Relaxed structures: Pnma TlAgTe(001) on F-43m InP(111)B

3 cells of TlAgTe(001) on 8 of InP(111)B, with [100] along [10-1]; the film is strained by −1.4% and −4.6% in the plane and +4.3% along its normal. The learned potential PET-MAD placed the film on the substrate, for up to three pairs of terminations. DFT then relaxed up to 6 Å on each side of the interface, with the rest of the substrate held and the rest of the film rigid, and the same atoms of each slab alone.

The interface (36 Ag, 56 In, 56 P, 36 Te and 36 Tl atoms), relaxed in r2SCAN+rVV10:
220
Lattice="8.3241 0 0 0 14.4177 0 0 0 60.48" pbc="T T F"
In 2.248 5.921 7.05
In 6.41 13.13 7.05
In 4.173 2.575 7.052
In 6.102 5.916 7.051
In 0.011 9.783 7.052
In 1.94 13.124 7.051
P 0.015 0.289 7.168
P 1.844 3.461 7.164
P 6.506 3.456 7.167
P 0.013 7.205 7.235
P 4.177 7.498 7.168
P 2.344 10.665 7.167
P 6.006 10.67 7.164
P 4.175 14.414 7.235
In 0.009 0.018 9.755
In 4.172 -0.001 9.845
In 2.071 3.595 9.753
In 6.266 3.595 9.755
In 0.01 7.208 9.845
In 4.171 7.227 9.755
In 2.104 10.803 9.755
In 6.234 10.804 9.753
P 2.083 1.206 10.643
P 6.259 1.204 10.644
P 0.007 4.796 10.644
P 4.169 4.805 10.624
P 2.097 8.413 10.644
P 6.245 8.415 10.643
P 0.007 12.014 10.624
P 4.169 12.005 10.644
In 2.081 1.202 13.184
In 6.243 1.202 13.184
In 0 4.806 13.184
In 4.162 4.806 13.184
In 2.081 8.41 13.184
In 6.243 8.41 13.184
In 0 12.015 13.184
In 4.162 12.015 13.184
P 0 2.403 14.033
P 4.162 2.403 14.033
P 2.081 6.007 14.033
P 6.243 6.007 14.033
P 0 9.612 14.033
P 4.162 9.612 14.033
P 2.081 13.216 14.033
P 6.243 13.216 14.033
In 0 2.403 16.582
In 4.162 2.403 16.582
In 2.081 6.007 16.582
In 6.243 6.007 16.582
In 0 9.612 16.582
In 4.162 9.612 16.582
In 2.081 13.216 16.582
In 6.243 13.216 16.582
P 0 0 17.432
P 4.162 0 17.432
P 2.081 3.604 17.432
P 6.243 3.604 17.432
P 0 7.209 17.432
P 4.162 7.209 17.432
P 2.081 10.813 17.432
P 6.243 10.813 17.432
In 0 0 19.98
In 4.162 0 19.98
In 2.081 3.604 19.98
In 6.243 3.604 19.98
In 0 7.209 19.98
In 4.162 7.209 19.98
In 2.081 10.813 19.98
In 6.243 10.813 19.98
P 2.081 1.202 20.83
P 6.243 1.202 20.83
P 0 4.806 20.83
P 4.162 4.806 20.83
P 2.081 8.41 20.83
P 6.243 8.41 20.83
P 0 12.015 20.83
P 4.162 12.015 20.83
In 2.081 1.202 23.379
In 6.243 1.202 23.379
In 0 4.806 23.379
In 4.162 4.806 23.379
In 2.081 8.41 23.379
In 6.243 8.41 23.379
In 0 12.015 23.379
In 4.162 12.015 23.379
P 6.256 13.213 24.138
P 4.168 2.404 24.21
P 8.317 2.399 24.196
P 2.08 6.02 24.177
P 8.319 9.598 24.234
P 2.076 13.214 24.235
P 6.24 6.012 24.267
P 4.158 9.612 24.367
In 6.31 13.271 26.64
In 8.25 2.41 26.74
In 2.007 6.048 26.698
In 4.258 2.41 26.768
In 6.31 5.897 26.837
In 0.01 9.55 26.784
In 2.036 13.207 26.799
In 4.075 9.735 27.01
P 2.087 3.602 27.393
P 4.189 14.385 27.478
P 6.312 10.879 27.631
P 0.009 0.038 27.689
P 4.161 7.181 27.654
P 6.255 3.562 27.801
P 8.319 7.176 27.797
P 1.922 10.856 27.786
In 1.683 4.003 29.842
Tl 5.13 14.35 29.945
Te 3.648 6.502 30.05
In 6.759 11.969 29.951
Ag 8.09 0.373 30.082
Ag 1.255 11.238 30.117
Ag 0.436 6.613 30.163
Tl 6.305 8.616 30.337
Tl 6.317 4.107 30.664
Te 4.03 11.254 30.899
Te 3.64 2.097 31.069
Tl 2.273 8.786 32.105
Tl 2.294 13.785 32.246
Te 8.119 11.319 32.532
Te 8.016 1.513 32.575
Ag 4.943 6.724 32.674
Te 7.789 6.715 32.778
Tl 1.625 4.18 32.852
Ag 5.405 2.168 33.266
Ag 5.223 11.506 33.373
Ag 7.637 9.08 34.34
Ag 7.663 13.671 34.282
Ag 7.409 4.237 34.427
Te 4.591 4.521 34.51
Te 4.674 8.977 34.523
Te 4.707 13.982 34.567
Tl 2.208 1.812 35.129
Tl 2.249 11.45 35.076
Tl 2.077 6.753 35.16
Tl 6.313 1.869 36.295
Tl 6.313 6.675 36.295
Tl 6.313 11.481 36.295
Te 0.494 4.304 36.922
Te 0.494 9.11 36.922
Te 0.494 13.916 36.922
Ag 3.471 4.23 37.057
Ag 3.471 9.036 37.057
Ag 3.471 13.842 37.057
Ag 0.699 1.904 38.45
Ag 0.699 6.71 38.45
Ag 0.699 11.516 38.45
Te 3.683 1.829 38.583
Te 3.683 6.635 38.583
Te 3.683 11.441 38.583
Tl 6.187 4.266 39.209
Tl 6.187 9.072 39.209
Tl 6.187 13.878 39.209
Tl 2.017 4.258 40.382
Tl 2.017 9.064 40.382
Tl 2.017 13.87 40.382
Te 7.846 1.828 41.009
Te 7.846 6.634 41.009
Te 7.846 11.44 41.009
Ag 4.86 1.907 41.139
Ag 4.86 6.713 41.139
Ag 4.86 11.518 41.139
Ag 7.629 4.226 42.536
Ag 7.629 9.032 42.536
Ag 7.629 13.838 42.536
Te 4.655 4.302 42.668
Te 4.655 9.108 42.668
Te 4.655 13.914 42.668
Tl 2.15 1.862 43.292
Tl 2.15 6.668 43.292
Tl 2.15 11.474 43.292
Tl 6.313 1.869 44.462
Tl 6.313 6.675 44.462
Tl 6.313 11.481 44.462
Te 0.494 4.304 45.09
Te 0.494 9.11 45.09
Te 0.494 13.916 45.09
Ag 3.471 4.23 45.224
Ag 3.471 9.036 45.224
Ag 3.471 13.842 45.224
Ag 0.699 1.904 46.618
Ag 0.699 6.71 46.618
Ag 0.699 11.516 46.618
Te 3.683 1.829 46.75
Te 3.683 6.635 46.75
Te 3.683 11.441 46.75
Tl 6.187 4.266 47.377
Tl 6.187 9.072 47.377
Tl 6.187 13.878 47.377
Tl 2.053 4.259 48.498
Tl 2.053 9.065 48.498
Tl 2.053 13.87 48.498
Te 7.761 1.847 49.129
Te 7.761 6.653 49.129
Te 7.761 11.459 49.129
Ag 4.755 1.881 49.365
Ag 4.755 6.687 49.365
Ag 4.755 11.493 49.365
Ag 7.77 4.244 50.771
Ag 7.77 9.05 50.771
Ag 7.77 13.856 50.771
Te 4.815 4.277 50.865
Te 4.815 9.083 50.865
Te 4.815 13.889 50.865
Tl 1.886 1.852 51.237
Tl 1.886 6.658 51.237
Tl 1.886 11.464 51.237
Ag 2.862 4.25 52.659
Ag 2.862 9.056 52.659
Ag 2.862 13.861 52.659
Tl 6.409 1.876 53.055
Tl 6.409 6.681 53.055
Tl 6.409 11.487 53.055
Te 0.335 4.274 53.433
Te 0.335 9.08 53.433
Te 0.335 13.886 53.433

The strained slab of Pnma TlAgTe(001) alone (36 Ag, 36 Te and 36 Tl atoms), relaxed in r2SCAN+rVV10:
108
Lattice="8.3241 0 0 0 14.4177 0 0 0 38.4" pbc="T T F"
Te 4.929 1.732 7.535
Te 4.163 11.356 7.544
Tl 6.631 13.45 7.646
Te 4.198 6.45 7.676
Tl 6.814 4.352 8.043
Tl 6.358 8.881 8.181
Tl 3.023 14.303 8.712
Ag 1.8 11.65 8.851
Ag 1.892 6.216 9.006
Tl 2.768 3.488 9.151
Tl 2.46 8.965 9.575
Ag 0.493 13.91 9.816
Te 8.177 2.044 10.322
Te 7.939 6.592 10.336
Te 7.848 11.392 10.345
Ag 4.792 11.462 10.258
Ag 5.322 1.73 10.374
Ag 4.761 6.59 10.397
Ag 7.707 8.939 11.845
Te 4.437 13.815 11.833
Te 4.585 4.172 11.912
Ag 7.495 4.318 11.933
Te 4.715 9.059 11.926
Ag 7.231 14.028 12.035
Tl 2.158 1.845 12.64
Tl 2.167 6.603 12.631
Tl 2.109 11.442 12.616
Tl 6.276 1.849 13.78
Tl 6.276 6.655 13.78
Tl 6.276 11.461 13.78
Te 0.457 4.284 14.408
Te 0.457 9.09 14.408
Te 0.457 13.896 14.408
Ag 3.433 4.21 14.542
Ag 3.433 9.016 14.542
Ag 3.433 13.822 14.542
Ag 0.662 1.884 15.935
Ag 0.662 6.69 15.935
Ag 0.662 11.496 15.935
Te 3.646 1.809 16.068
Te 3.646 6.615 16.068
Te 3.646 11.421 16.068
Tl 6.15 4.247 16.694
Tl 6.15 9.053 16.694
Tl 6.15 13.859 16.694
Tl 1.98 4.239 17.867
Tl 1.98 9.045 17.867
Tl 1.98 13.851 17.867
Te 7.809 1.808 18.494
Te 7.809 6.614 18.494
Te 7.809 11.42 18.494
Ag 4.823 1.887 18.624
Ag 4.823 6.693 18.624
Ag 4.823 11.499 18.624
Ag 7.592 4.206 20.021
Ag 7.592 9.012 20.021
Ag 7.592 13.818 20.021
Te 4.618 4.282 20.153
Te 4.618 9.088 20.153
Te 4.618 13.894 20.153
Tl 2.112 1.842 20.777
Tl 2.112 6.648 20.777
Tl 2.112 11.454 20.777
Tl 6.276 1.849 21.948
Tl 6.276 6.655 21.948
Tl 6.276 11.461 21.948
Te 0.457 4.284 22.575
Te 0.457 9.09 22.575
Te 0.457 13.896 22.575
Ag 3.433 4.21 22.71
Ag 3.433 9.016 22.71
Ag 3.433 13.822 22.71
Ag 0.662 1.884 24.103
Ag 0.662 6.69 24.103
Ag 0.662 11.496 24.103
Te 3.646 1.809 24.235
Te 3.646 6.615 24.235
Te 3.646 11.421 24.235
Tl 6.15 4.247 24.862
Tl 6.15 9.053 24.862
Tl 6.15 13.859 24.862
Tl 2.016 4.239 25.983
Tl 2.016 9.045 25.983
Tl 2.016 13.851 25.983
Te 7.723 1.828 26.614
Te 7.723 6.634 26.614
Te 7.723 11.44 26.614
Ag 4.718 1.861 26.85
Ag 4.718 6.667 26.85
Ag 4.718 11.473 26.85
Ag 7.733 4.224 28.256
Ag 7.733 9.03 28.256
Ag 7.733 13.836 28.256
Te 4.777 4.257 28.351
Te 4.777 9.063 28.351
Te 4.777 13.869 28.351
Tl 1.849 1.832 28.722
Tl 1.849 6.638 28.722
Tl 1.849 11.444 28.722
Ag 2.825 4.23 30.144
Ag 2.825 9.036 30.144
Ag 2.825 13.842 30.144
Tl 6.372 1.856 30.541
Tl 6.372 6.662 30.541
Tl 6.372 11.468 30.541
Te 0.297 4.254 30.918
Te 0.297 9.06 30.918
Te 0.297 13.866 30.918

The interface (36 Ag, 56 In, 56 P, 36 Te and 36 Tl atoms), relaxed in r2SCAN+rVV10:
220
Lattice="8.3241 0 0 0 14.4177 0 0 0 60.48" pbc="T T F"
In 4.173 2.575 6.807
In 2.248 5.921 6.805
In 6.102 5.916 6.806
In 0.011 9.783 6.807
In 1.94 13.124 6.806
In 6.41 13.13 6.805
P 0.015 0.289 6.922
P 1.844 3.461 6.918
P 6.506 3.456 6.921
P 4.177 7.498 6.922
P 2.344 10.665 6.921
P 6.006 10.67 6.918
P 0.013 7.205 6.99
P 4.175 14.414 6.99
In 0.009 0.018 9.51
In 2.071 3.595 9.507
In 6.266 3.595 9.51
In 4.171 7.227 9.51
In 2.104 10.803 9.51
In 6.234 10.804 9.507
In 4.172 -0.001 9.6
In 0.01 7.208 9.6
P 2.083 1.206 10.398
P 6.259 1.204 10.398
P 0.007 4.796 10.398
P 4.169 4.805 10.379
P 2.097 8.413 10.398
P 6.245 8.415 10.398
P 0.007 12.014 10.379
P 4.169 12.005 10.398
In 2.081 1.202 12.938
In 6.243 1.202 12.938
In 0 4.806 12.938
In 4.162 4.806 12.938
In 2.081 8.41 12.938
In 6.243 8.41 12.938
In 0 12.015 12.938
In 4.162 12.015 12.938
P 0 2.403 13.788
P 4.162 2.403 13.788
P 2.081 6.007 13.788
P 6.243 6.007 13.788
P 0 9.612 13.788
P 4.162 9.612 13.788
P 2.081 13.216 13.788
P 6.243 13.216 13.788
In 0 2.403 16.337
In 4.162 2.403 16.337
In 2.081 6.007 16.337
In 6.243 6.007 16.337
In 0 9.612 16.337
In 4.162 9.612 16.337
In 2.081 13.216 16.337
In 6.243 13.216 16.337
P 0 0 17.186
P 4.162 0 17.186
P 2.081 3.604 17.186
P 6.243 3.604 17.186
P 0 7.209 17.186
P 4.162 7.209 17.186
P 2.081 10.813 17.186
P 6.243 10.813 17.186
In 0 0 19.735
In 4.162 0 19.735
In 2.081 3.604 19.735
In 6.243 3.604 19.735
In 0 7.209 19.735
In 4.162 7.209 19.735
In 2.081 10.813 19.735
In 6.243 10.813 19.735
P 2.081 1.202 20.584
P 6.243 1.202 20.584
P 0 4.806 20.584
P 4.162 4.806 20.584
P 2.081 8.41 20.584
P 6.243 8.41 20.584
P 0 12.015 20.584
P 4.162 12.015 20.584
In 2.081 1.202 23.133
In 6.243 1.202 23.133
In 0 4.806 23.133
In 4.162 4.806 23.133
In 2.081 8.41 23.133
In 6.243 8.41 23.133
In 0 12.015 23.133
In 4.162 12.015 23.133
P 4.167 2.407 23.909
P 2.075 6.009 23.915
P 8.306 2.401 24.021
P 6.247 5.999 24.011
P 0.006 9.603 23.986
P 4.172 9.615 24.016
P 2.073 13.219 23.986
P 6.246 13.218 24.009
In 4.16 2.317 26.42
In 2.083 6.082 26.431
In 0.114 9.55 26.538
In 2.093 13.21 26.545
In 0.001 2.313 26.591
In 6.261 6.106 26.579
In 4.112 9.619 26.59
In 6.308 13.297 26.578
P 2.109 3.63 27.182
P 6.335 10.818 27.314
P 4.167 0.004 27.399
P 6.189 3.617 27.365
P 4.134 7.205 27.406
P 0.051 7.185 27.509
P 2.082 10.842 27.492
P 0.049 14.4 27.577
In 1.787 3.698 29.683
Te 5.476 3.586 29.808
In 6.801 10.857 29.777
Tl 3.214 0.833 29.85
Tl 3.343 6.451 29.923
Ag 8.146 7.105 29.909
Ag 7.87 14.416 29.95
Tl 3.038 10.734 30.141
Te 5.619 8.396 30.878
Te 5.387 13.179 30.903
Ag 7.846 3.655 31.258
Ag 5.828 1.462 32.011
Ag 5.821 5.676 32.033
Te 0.362 10.9 31.989
Te 0.356 1.178 32.387
Te 0.355 6.092 32.453
Ag 5.8 10.782 32.549
Tl 2.826 3.618 32.73
Tl 2.777 8.436 32.895
Tl 2.706 13.23 32.94
Tl 7.003 8.386 34.086
Tl 6.981 13.281 34.058
Tl 7.013 3.587 34.314
Te 4.519 1.246 34.592
Te 4.564 6.016 34.596
Ag 1.392 10.765 34.811
Te 4.34 10.836 34.828
Ag 1.567 1.177 34.917
Ag 1.662 5.937 34.923
Ag 4.301 3.639 36.245
Ag 4.301 8.445 36.245
Ag 4.301 13.251 36.245
Te 1.327 3.563 36.377
Te 1.327 8.369 36.377
Te 1.327 13.175 36.377
Tl 7.145 1.197 37.002
Tl 7.145 6.003 37.002
Tl 7.145 10.809 37.002
Tl 2.985 1.19 38.172
Tl 2.985 5.996 38.172
Tl 2.985 10.802 38.172
Te 5.49 3.561 38.8
Te 5.49 8.367 38.8
Te 5.49 13.173 38.8
Ag 0.142 3.635 38.934
Ag 0.142 8.441 38.934
Ag 0.142 13.247 38.934
Ag 5.695 1.155 40.327
Ag 5.695 5.961 40.327
Ag 5.695 10.767 40.327
Te 0.355 1.23 40.46
Te 0.355 6.036 40.46
Te 0.355 10.842 40.46
Tl 2.858 3.598 41.086
Tl 2.858 8.404 41.086
Tl 2.858 13.21 41.086
Tl 7.013 3.606 42.259
Tl 7.013 8.412 42.259
Tl 7.013 13.218 42.259
Te 4.518 1.231 42.886
Te 4.518 6.037 42.886
Te 4.518 10.843 42.886
Ag 1.532 1.152 43.016
Ag 1.532 5.958 43.016
Ag 1.532 10.764 43.016
Ag 4.301 3.639 44.413
Ag 4.301 8.445 44.413
Ag 4.301 13.251 44.413
Te 1.327 3.563 44.545
Te 1.327 8.369 44.545
Te 1.327 13.175 44.545
Tl 7.145 1.197 45.169
Tl 7.145 6.003 45.169
Tl 7.145 10.809 45.169
Tl 2.985 1.19 46.339
Tl 2.985 5.996 46.339
Tl 2.985 10.802 46.339
Te 5.49 3.561 46.967
Te 5.49 8.367 46.967
Te 5.49 13.173 46.967
Ag 0.142 3.635 47.101
Ag 0.142 8.441 47.101
Ag 0.142 13.247 47.101
Ag 5.606 1.161 48.56
Ag 5.606 5.968 48.56
Ag 5.606 10.773 48.56
Te 0.406 1.217 48.67
Te 0.406 6.023 48.67
Te 0.406 10.829 48.67
Tl 2.788 3.608 49.026
Tl 2.788 8.414 49.026
Tl 2.788 13.22 49.026
Tl 6.954 3.596 50.342
Tl 6.954 8.402 50.342
Tl 6.954 13.208 50.342
Te 4.643 1.2 51.255
Te 4.643 6.006 51.255
Te 4.643 10.812 51.255
Ag 1.504 1.206 51.363
Ag 1.504 6.012 51.363
Ag 1.504 10.818 51.363
Ag 3.334 3.602 51.89
Ag 3.334 8.408 51.89
Ag 3.334 13.214 51.89
Te 0.738 3.615 52.877
Te 0.738 8.421 52.877
Te 0.738 13.227 52.877
Tl 7.034 1.207 53.705
Tl 7.034 6.013 53.705
Tl 7.034 10.819 53.705

The strained slab of Pnma TlAgTe(001) alone (36 Ag, 36 Te and 36 Tl atoms), relaxed in r2SCAN+rVV10:
108
Lattice="8.3241 0 0 0 14.4177 0 0 0 38.4" pbc="T T F"
Tl 2.838 1.213 7.223
Tl 2.839 6.019 7.227
Tl 2.837 10.826 7.226
Te 4.904 3.616 7.962
Te 4.905 8.423 7.961
Te 4.902 13.228 7.962
Ag 7.439 3.607 9.008
Ag 7.44 8.41 9.007
Ag 7.437 13.219 9.008
Ag 5.58 1.209 9.508
Ag 5.579 6.017 9.504
Ag 5.581 10.822 9.507
Te 0.431 1.205 9.632
Te 0.434 6.01 9.631
Te 0.43 10.817 9.632
Tl 2.772 3.603 10.501
Tl 2.772 8.41 10.5
Tl 2.771 13.215 10.502
Tl 6.913 3.618 11.856
Tl 6.914 8.423 11.855
Tl 6.913 13.229 11.856
Te 4.514 1.222 12.21
Te 4.515 6.028 12.21
Te 4.514 10.833 12.21
Ag 1.345 1.167 12.308
Ag 1.35 5.973 12.307
Ag 1.347 10.778 12.308
Ag 4.278 3.642 13.774
Ag 4.278 8.448 13.774
Ag 4.278 13.254 13.774
Te 1.304 3.565 13.906
Te 1.304 8.371 13.906
Te 1.304 13.177 13.906
Tl 7.122 1.2 14.531
Tl 7.122 6.006 14.531
Tl 7.122 10.812 14.531
Tl 2.962 1.192 15.701
Tl 2.962 5.998 15.701
Tl 2.962 10.804 15.701
Te 5.467 3.564 16.329
Te 5.467 8.37 16.329
Te 5.467 13.175 16.329
Ag 0.119 3.638 16.463
Ag 0.119 8.443 16.463
Ag 0.119 13.249 16.463
Ag 5.671 1.158 17.856
Ag 5.671 5.964 17.856
Ag 5.671 10.77 17.856
Te 0.331 1.233 17.989
Te 0.331 6.039 17.989
Te 0.331 10.845 17.989
Tl 2.835 3.601 18.615
Tl 2.835 8.407 18.615
Tl 2.835 13.213 18.615
Tl 6.989 3.609 19.788
Tl 6.989 8.415 19.788
Tl 6.989 13.221 19.788
Te 4.495 1.234 20.415
Te 4.495 6.04 20.415
Te 4.495 10.845 20.415
Ag 1.508 1.155 20.545
Ag 1.508 5.961 20.545
Ag 1.508 10.767 20.545
Ag 4.278 3.642 21.942
Ag 4.278 8.448 21.942
Ag 4.278 13.254 21.942
Te 1.304 3.565 22.074
Te 1.304 8.371 22.074
Te 1.304 13.177 22.074
Tl 7.122 1.2 22.698
Tl 7.122 6.006 22.698
Tl 7.122 10.812 22.698
Tl 2.962 1.192 23.868
Tl 2.962 5.998 23.868
Tl 2.962 10.804 23.868
Te 5.467 3.564 24.496
Te 5.467 8.37 24.496
Te 5.467 13.175 24.496
Ag 0.119 3.638 24.631
Ag 0.119 8.443 24.631
Ag 0.119 13.249 24.631
Ag 5.583 1.164 26.089
Ag 5.583 5.97 26.089
Ag 5.583 10.776 26.089
Te 0.383 1.22 26.2
Te 0.383 6.026 26.2
Te 0.383 10.832 26.2
Tl 2.765 3.611 26.555
Tl 2.765 8.417 26.555
Tl 2.765 13.223 26.555
Tl 6.931 3.599 27.871
Tl 6.931 8.405 27.871
Tl 6.931 13.211 27.871
Te 4.62 1.203 28.784
Te 4.62 6.009 28.784
Te 4.62 10.815 28.784
Ag 1.48 1.209 28.893
Ag 1.48 6.015 28.893
Ag 1.48 10.821 28.893
Ag 3.311 3.605 29.419
Ag 3.311 8.411 29.419
Ag 3.311 13.217 29.419
Te 0.715 3.618 30.406
Te 0.715 8.424 30.406
Te 0.715 13.23 30.406
Tl 7.011 1.21 31.235
Tl 7.011 6.016 31.235
Tl 7.011 10.821 31.235

The interface (36 Ag, 56 In, 56 P, 36 Te and 36 Tl atoms), relaxed in r2SCAN+rVV10:
220
Lattice="8.3241 0 0 0 14.4177 0 0 0 61.44" pbc="T T F"
P 6.245 6.01 6.569
P 2.083 13.219 6.569
In 6.247 3.839 8.137
In 4.372 7.098 8.143
In 8.122 7.091 8.144
In 2.085 11.048 8.137
In 0.21 14.307 8.143
In 3.959 14.3 8.144
P 6.247 1.202 8.726
P 2.085 8.411 8.726
In 2.088 3.614 9.028
In 6.25 10.823 9.028
P 2.087 1.191 9.318
P 4.189 4.822 9.319
P 8.31 4.817 9.317
P 6.249 8.4 9.318
P 0.026 12.03 9.319
P 4.149 12.025 9.317
In 6.242 1.203 11.507
In 2.08 8.412 11.507
In 2.081 1.203 11.843
In 0.002 4.806 11.843
In 4.161 4.806 11.844
In 6.243 8.412 11.843
In 4.164 12.015 11.843
In 8.323 12.015 11.844
P 0 2.403 12.603
P 4.162 2.403 12.603
P 2.081 6.007 12.603
P 6.243 6.007 12.603
P 0 9.612 12.603
P 4.162 9.612 12.603
P 2.081 13.216 12.603
P 6.243 13.216 12.603
In 0 2.403 15.152
In 4.162 2.403 15.152
In 2.081 6.007 15.152
In 6.243 6.007 15.152
In 0 9.612 15.152
In 4.162 9.612 15.152
In 2.081 13.216 15.152
In 6.243 13.216 15.152
P 0 0 16.002
P 4.162 0 16.002
P 2.081 3.604 16.002
P 6.243 3.604 16.002
P 0 7.209 16.002
P 4.162 7.209 16.002
P 2.081 10.813 16.002
P 6.243 10.813 16.002
In 0 0 18.55
In 4.162 0 18.55
In 2.081 3.604 18.55
In 6.243 3.604 18.55
In 0 7.209 18.55
In 4.162 7.209 18.55
In 2.081 10.813 18.55
In 6.243 10.813 18.55
P 2.081 1.202 19.4
P 6.243 1.202 19.4
P 0 4.806 19.4
P 4.162 4.806 19.4
P 2.081 8.41 19.4
P 6.243 8.41 19.4
P 0 12.015 19.4
P 4.162 12.015 19.4
In 2.081 1.202 21.948
In 6.243 1.202 21.948
In 0 4.806 21.948
In 4.162 4.806 21.948
In 2.081 8.41 21.948
In 6.243 8.41 21.948
In 0 12.015 21.948
In 4.162 12.015 21.948
P 0 2.403 22.798
P 4.162 2.403 22.798
P 2.081 6.007 22.798
P 6.243 6.007 22.798
P 0 9.612 22.798
P 4.162 9.612 22.798
P 2.081 13.216 22.798
P 6.243 13.216 22.798
In 2.034 5.998 25.329
In 6.249 6 25.314
In 0.006 2.433 25.359
In 4.146 2.428 25.355
In 4.163 9.581 25.353
In 8.321 9.562 25.37
In 2.081 13.219 25.377
In 6.259 13.202 25.368
P 4.146 7.171 26.144
P 4.184 0.011 26.227
P 8.323 0.015 26.235
P 2.077 3.624 26.225
P 6.234 3.619 26.185
P 2.083 10.791 26.211
P 6.241 10.785 26.246
P 8.291 7.162 26.263
In 6.274 4.116 28.721
In 4.066 7.118 28.682
In 1.885 10.585 28.744
In 0.07 0.02 28.794
In 4.203 0.307 28.765
In 1.98 3.934 28.799
In 8.299 6.434 28.78
In 6.325 10.665 28.801
P 6.38 1.555 29.483
P 2.069 1.421 29.557
P 1.882 8.147 29.569
P 6.274 8.18 29.551
P 8.301 12.013 29.684
P 4.111 4.851 29.851
Te 4.102 12.027 29.961
Tl 0.428 4.721 31.666
Ag 2.881 7.425 31.719
Ag 2.339 2.026 31.831
Te 6.302 2.268 31.911
Te 5.619 8 31.992
Ag 0.746 11.772 31.967
Tl 0.415 8.976 32.172
Tl 0.179 0.083 32.518
Tl 4.335 4.755 32.823
Tl 5.679 11.078 32.823
Tl 4.382 14.248 33.067
Ag 7.366 6.803 33.934
Te 2.423 11.576 34.116
Te 1.904 6.909 34.264
Te 2.218 2.086 34.484
Ag 7.648 2.191 34.684
Ag 7.963 11.648 34.735
Te 6.841 4.621 35.711
Ag 1.538 9.364 35.73
Ag 1.691 13.877 35.67
Te 6.831 14.075 35.675
Ag 1.456 4.535 35.787
Te 6.88 9.223 35.775
Tl 4.438 6.944 36.385
Tl 4.676 2.16 36.584
Tl 4.587 11.656 36.579
Tl 0.31 2.101 37.655
Tl 0.31 6.907 37.655
Tl 0.31 11.713 37.655
Te 2.815 4.472 38.283
Te 2.815 9.278 38.283
Te 2.815 14.084 38.283
Ag 5.791 4.546 38.417
Ag 5.791 9.351 38.417
Ag 5.791 14.157 38.417
Ag 3.019 2.066 39.811
Ag 3.019 6.872 39.811
Ag 3.019 11.678 39.811
Te 6.003 2.141 39.943
Te 6.003 6.947 39.943
Te 6.003 11.753 39.943
Tl 0.183 4.509 40.569
Tl 0.183 9.315 40.569
Tl 0.183 14.121 40.569
Tl 4.337 4.517 41.742
Tl 4.337 9.323 41.742
Tl 4.337 14.129 41.742
Te 1.843 2.142 42.37
Te 1.843 6.948 42.37
Te 1.843 11.754 42.37
Ag 7.18 2.063 42.499
Ag 7.18 6.869 42.499
Ag 7.18 11.675 42.499
Ag 1.625 4.55 43.896
Ag 1.625 9.356 43.896
Ag 1.625 14.162 43.896
Te 6.976 4.473 44.028
Te 6.976 9.279 44.028
Te 6.976 14.085 44.028
Tl 4.47 2.108 44.652
Tl 4.47 6.914 44.652
Tl 4.47 11.72 44.652
Tl 0.31 2.101 45.823
Tl 0.31 6.907 45.823
Tl 0.31 11.713 45.823
Te 2.815 4.472 46.451
Te 2.815 9.278 46.451
Te 2.815 14.084 46.451
Ag 5.791 4.546 46.585
Ag 5.791 9.351 46.585
Ag 5.791 14.157 46.585
Ag 3.019 2.066 47.978
Ag 3.019 6.872 47.978
Ag 3.019 11.678 47.978
Te 6.003 2.141 48.111
Te 6.003 6.947 48.111
Te 6.003 11.753 48.111
Tl 0.183 4.509 48.737
Tl 0.183 9.315 48.737
Tl 0.183 14.121 48.737
Tl 4.374 4.517 49.859
Tl 4.374 9.323 49.859
Tl 4.374 14.129 49.859
Te 1.757 2.122 50.489
Te 1.757 6.928 50.489
Te 1.757 11.734 50.489
Ag 7.075 2.089 50.725
Ag 7.075 6.895 50.725
Ag 7.075 11.701 50.725
Ag 1.766 4.532 52.131
Ag 1.766 9.338 52.131
Ag 1.766 14.144 52.131
Te 7.135 4.499 52.226
Te 7.135 9.305 52.226
Te 7.135 14.111 52.226
Tl 4.207 2.118 52.597
Tl 4.207 6.924 52.597
Tl 4.207 11.729 52.597
Ag 5.182 4.526 54.02
Ag 5.182 9.332 54.02
Ag 5.182 14.138 54.02
Tl 0.406 2.094 54.416
Tl 0.406 6.9 54.416
Tl 0.406 11.706 54.416
Te 2.655 4.502 54.794
Te 2.655 9.308 54.794
Te 2.655 14.114 54.794
